Relaxed structures: P63/mmc C(0001) on Cmcm SnSe(010)

14 cells of C(0001) on 4 of SnSe(010), with [1-100] along [001]; the film is strained by −0.6% and −1.0% in the plane and +0.3% along its normal. The learned potential PET-MAD placed the film on the substrate, for up to three pairs of terminations. DFT then relaxed up to 6 Å on each side of the interface, with the rest of the substrate held and the rest of the film rigid, and the same atoms of each slab alone.

The interface (C112Se32Sn32), relaxed in r2SCAN+rVV10:
176
Lattice="4.2284 0 0 0 17.021 0 0 0 48" pbc="T T F"
Sn 0.921 4.089 6.786
Sn 0.921 8.344 6.786
Sn 0.921 12.599 6.786
Sn 0.921 16.854 6.786
Se 3.192 2.057 7.032
Se 3.192 6.312 7.032
Se 3.192 10.567 7.032
Se 3.192 14.822 7.032
Se 1.073 4.179 9.486
Se 1.073 8.434 9.486
Se 1.073 12.689 9.486
Se 1.073 16.945 9.486
Sn 3.019 1.94 9.734
Sn 3.019 6.195 9.734
Sn 3.019 10.45 9.734
Sn 3.019 14.705 9.734
Sn 1.057 2.128 12.722
Sn 1.057 6.383 12.722
Sn 1.057 10.638 12.722
Sn 1.057 14.893 12.722
Se 3.171 0 12.969
Se 3.171 4.255 12.969
Se 3.171 8.511 12.969
Se 3.171 12.766 12.969
Se 1.057 2.128 15.428
Se 1.057 6.383 15.428
Se 1.057 10.638 15.428
Se 1.057 14.893 15.428
Sn 3.171 0 15.674
Sn 3.171 4.255 15.674
Sn 3.171 8.511 15.674
Sn 3.171 12.766 15.674
Sn 1.057 0 18.591
Sn 1.057 4.255 18.591
Sn 1.057 8.511 18.591
Sn 1.057 12.766 18.591
Se 3.171 2.128 18.837
Se 3.171 6.383 18.837
Se 3.171 10.638 18.837
Se 3.171 14.893 18.837
Se 1.057 0 21.297
Se 1.057 4.255 21.297
Se 1.057 8.511 21.297
Se 1.057 12.766 21.297
Sn 3.171 2.128 21.543
Sn 3.171 6.383 21.543
Sn 3.171 10.638 21.543
Sn 3.171 14.893 21.543
Sn 0.953 2.417 24.476
Sn 0.952 6.669 24.498
Sn 0.953 10.919 24.489
Sn 0.954 15.185 24.471
Se 3.064 0.089 24.695
Se 3.062 4.343 24.71
Se 3.062 8.599 24.728
Se 3.063 12.848 24.716
Se 0.94 2.209 27.181
Se 0.946 6.461 27.209
Se 0.943 10.726 27.198
Se 0.933 14.983 27.178
Sn 3.052 0.262 27.381
Sn 3.055 4.502 27.402
Sn 3.052 8.775 27.419
Sn 3.048 13.039 27.404
C 2.159 0.135 30.879
C 3.568 0.133 30.876
C 0.044 1.349 30.866
C 1.451 1.35 30.864
C 2.163 2.563 30.85
C 3.569 2.567 30.853
C 0.05 3.783 30.857
C 1.457 3.781 30.856
C 2.161 5 30.865
C 3.569 4.997 30.863
C 0.045 6.213 30.86
C 1.453 6.214 30.861
C 2.16 7.43 30.856
C 3.567 7.428 30.857
C 0.044 8.645 30.855
C 1.451 8.646 30.855
C 2.159 9.862 30.857
C 3.567 9.863 30.858
C 0.047 11.078 30.865
C 1.453 11.078 30.865
C 2.162 12.292 30.872
C 3.57 12.293 30.869
C 0.047 13.509 30.862
C 1.454 13.507 30.861
C 2.159 14.724 30.853
C 3.566 14.724 30.856
C 0.046 15.939 30.868
C 1.453 15.94 30.866
C 0.771 0.123 34.221
C 3.592 0.125 34.221
C 1.477 1.339 34.221
C 2.884 1.34 34.221
C 0.771 2.555 34.222
C 3.592 2.555 34.222
C 1.478 3.77 34.222
C 2.886 3.771 34.222
C 0.773 4.987 34.221
C 3.594 4.986 34.221
C 1.481 6.203 34.221
C 2.889 6.204 34.221
C 0.772 7.417 34.22
C 3.594 7.42 34.22
C 1.478 8.633 34.219
C 2.886 8.634 34.219
C 0.771 9.849 34.218
C 3.592 9.85 34.218
C 1.477 11.066 34.219
C 2.885 11.066 34.219
C 0.77 12.282 34.219
C 3.592 12.281 34.219
C 1.48 13.496 34.219
C 2.887 13.498 34.219
C 0.774 14.713 34.22
C 3.595 14.713 34.22
C 1.48 15.929 34.221
C 2.888 15.928 34.221
C 2.068 0.119 37.578
C 3.477 0.119 37.578
C 1.363 1.335 37.578
C 4.182 1.335 37.578
C 2.068 2.551 37.578
C 3.477 2.55 37.578
C 1.363 3.766 37.578
C 4.182 3.767 37.578
C 2.068 4.982 37.578
C 3.477 4.982 37.578
C 1.363 6.198 37.578
C 4.182 6.198 37.578
C 2.068 7.414 37.578
C 3.477 7.414 37.578
C 1.363 8.629 37.578
C 4.182 8.63 37.578
C 2.068 9.845 37.578
C 3.477 9.845 37.578
C 1.363 11.061 37.578
C 4.182 11.061 37.578
C 2.068 12.277 37.578
C 3.477 12.277 37.578
C 1.363 13.493 37.578
C 4.182 13.493 37.578
C 2.068 14.709 37.578
C 3.477 14.708 37.578
C 1.363 15.924 37.578
C 4.182 15.924 37.578
C 0.622 0.111 41.093
C 3.441 0.111 41.093
C 1.327 1.327 41.093
C 2.736 1.327 41.093
C 0.622 2.542 41.093
C 3.441 2.542 41.093
C 1.327 3.758 41.093
C 2.736 3.758 41.093
C 0.622 4.974 41.093
C 3.441 4.974 41.093
C 1.327 6.19 41.093
C 2.736 6.19 41.093
C 0.622 7.406 41.093
C 3.441 7.405 41.093
C 1.327 8.621 41.093
C 2.736 8.621 41.093
C 0.622 9.837 41.093
C 3.441 9.837 41.093
C 1.327 11.053 41.093
C 2.736 11.053 41.093
C 0.622 12.269 41.093
C 3.441 12.268 41.093
C 1.327 13.484 41.093
C 2.736 13.485 41.093
C 0.622 14.7 41.093
C 3.441 14.7 41.093
C 1.327 15.916 41.093
C 2.736 15.916 41.093

The strained slab of P63/mmc C(0001) alone (C112), relaxed in r2SCAN+rVV10:
112
Lattice="4.2284 0 0 0 17.021 0 0 0 24" pbc="T T F"
C 2.122 0.1 6.923
C 3.53 0.101 6.923
C 0.01 1.315 6.924
C 1.416 1.316 6.923
C 2.12 2.532 6.923
C 3.527 2.529 6.923
C 0.004 3.747 6.924
C 1.412 3.746 6.923
C 2.12 4.963 6.923
C 3.527 4.962 6.923
C 0.005 6.177 6.923
C 1.412 6.179 6.923
C 2.12 7.394 6.924
C 3.527 7.393 6.924
C 0.008 8.607 6.923
C 1.414 8.61 6.923
C 2.123 9.823 6.923
C 3.53 9.825 6.924
C 0.008 11.042 6.924
C 1.416 11.04 6.923
C 2.123 12.256 6.923
C 3.529 12.257 6.923
C 0.008 13.472 6.923
C 1.415 13.471 6.923
C 2.123 14.69 6.924
C 3.53 14.686 6.923
C 0.006 15.902 6.923
C 1.414 15.906 6.923
C 0.771 0.106 10.326
C 3.593 0.103 10.325
C 1.478 1.322 10.326
C 2.887 1.32 10.327
C 0.771 2.538 10.326
C 3.592 2.537 10.326
C 1.478 3.754 10.326
C 2.886 3.753 10.327
C 0.772 4.97 10.326
C 3.593 4.969 10.326
C 1.478 6.186 10.327
C 2.884 6.183 10.326
C 0.768 7.399 10.327
C 3.589 7.399 10.326
C 1.473 8.616 10.325
C 2.882 8.615 10.327
C 0.767 9.832 10.326
C 3.589 9.829 10.326
C 1.474 11.048 10.326
C 2.884 11.046 10.326
C 0.765 12.262 10.326
C 3.589 12.262 10.326
C 1.472 13.477 10.326
C 2.881 13.477 10.326
C 0.768 14.695 10.325
C 3.59 14.692 10.326
C 1.476 15.91 10.326
C 2.885 15.909 10.327
C 2.163 0.108 13.731
C 3.571 0.108 13.732
C 0.048 1.324 13.731
C 1.457 1.323 13.732
C 2.163 2.539 13.731
C 3.571 2.539 13.732
C 0.048 3.755 13.731
C 1.457 3.755 13.732
C 2.163 4.971 13.731
C 3.571 4.971 13.732
C 0.048 6.187 13.731
C 1.457 6.187 13.732
C 2.163 7.403 13.731
C 3.571 7.402 13.732
C 0.048 8.618 13.731
C 1.457 8.618 13.732
C 2.163 9.834 13.731
C 3.571 9.834 13.732
C 0.048 11.05 13.731
C 1.457 11.05 13.732
C 2.163 12.266 13.731
C 3.571 12.265 13.732
C 0.048 13.482 13.731
C 1.457 13.481 13.732
C 2.163 14.697 13.731
C 3.571 14.697 13.732
C 0.048 15.913 13.731
C 1.457 15.913 13.732
C 0.716 0.1 17.246
C 3.536 0.099 17.246
C 1.422 1.315 17.246
C 2.83 1.315 17.246
C 0.716 2.531 17.246
C 3.536 2.531 17.246
C 1.422 3.747 17.246
C 2.83 3.747 17.246
C 0.716 4.963 17.246
C 3.536 4.963 17.246
C 1.422 6.178 17.246
C 2.83 6.178 17.246
C 0.716 7.394 17.246
C 3.536 7.394 17.246
C 1.422 8.61 17.246
C 2.83 8.61 17.246
C 0.716 9.826 17.246
C 3.536 9.826 17.246
C 1.422 11.041 17.246
C 2.83 11.042 17.246
C 0.716 12.257 17.246
C 3.536 12.257 17.246
C 1.422 13.473 17.246
C 2.83 13.473 17.246
C 0.716 14.689 17.246
C 3.536 14.689 17.246
C 1.422 15.905 17.246
C 2.83 15.905 17.246
